Relaxed point defects in Si2N2O (Cmc21)

Each is one defect in a periodic cell, named by the atoms that it adds and removes. Nearby atoms may have rearranged, and its site needn't be the most stable one. Unless it was free, the lattice is the bulk crystal's, which may come from another functional.

One interstitial He atom (HeN24O12Si24), relaxed in PBEsol with the lattice free:
61
Lattice="-8.9279 0 0 0 0.0022 -9.7412 13.3919 -8.2989 -4.8687" pbc="T T T"
O 4.457 -7.162 -13.467
Si 6.041 -7.488 -13.237
Si 11.8 -7.488 -13.237
N 6.443 -7.646 -11.566
N 11.399 -7.646 -11.566
N 1.966 -4.868 -11.559
N 6.948 -4.868 -11.559
O 4.457 -3.861 -11.066
O 8.921 -6.688 -11.049
Si 1.573 -6.381 -10.802
Si 7.341 -6.381 -10.802
He 4.457 -6.193 -10.831
Si -2.887 -3.601 -10.805
Si 2.872 -3.601 -10.805
N 1.957 -6.236 -9.125
N 6.956 -6.236 -9.125
N -2.514 -3.468 -9.125
N 2.5 -3.468 -9.125
N -6.978 -0.704 -9.125
N -1.965 -0.704 -9.125
O 4.457 -7.176 -8.583
O -0.007 -4.401 -8.623
O -4.471 -1.625 -8.614
Si 6.039 -7.49 -8.361
Si 11.802 -7.49 -8.361
Si 1.573 -4.721 -8.369
Si 7.34 -4.721 -8.369
Si -2.892 -1.953 -8.367
Si 2.877 -1.953 -8.367
N 6.422 -7.633 -6.685
N 11.42 -7.633 -6.685
N 1.948 -4.867 -6.69
N 6.965 -4.867 -6.69
N -2.512 -2.106 -6.689
N 2.497 -2.106 -6.689
O 8.921 -6.706 -6.18
O 4.457 -3.946 -6.183
O -0.007 -1.156 -6.184
Si 1.571 -6.381 -5.93
Si 7.343 -6.381 -5.93
Si -2.892 -3.619 -5.933
Si 2.877 -3.619 -5.933
Si -7.351 -0.85 -5.935
Si -1.592 -0.85 -5.935
N 1.952 -6.235 -4.253
N 6.962 -6.235 -4.253
N -2.514 -3.471 -4.254
N 2.5 -3.471 -4.254
N -6.975 -0.703 -4.256
N -1.967 -0.703 -4.256
O -0.007 -4.396 -3.733
O -4.471 -1.628 -3.741
Si 1.575 -4.721 -3.494
Si 7.338 -4.721 -3.494
Si -2.89 -1.954 -3.498
Si 2.876 -1.954 -3.498
N -2.496 -2.098 -1.825
N 2.481 -2.098 -1.825
O -0.007 -1.164 -1.31
Si -7.357 -0.846 -1.062
Si -1.585 -0.846 -1.062
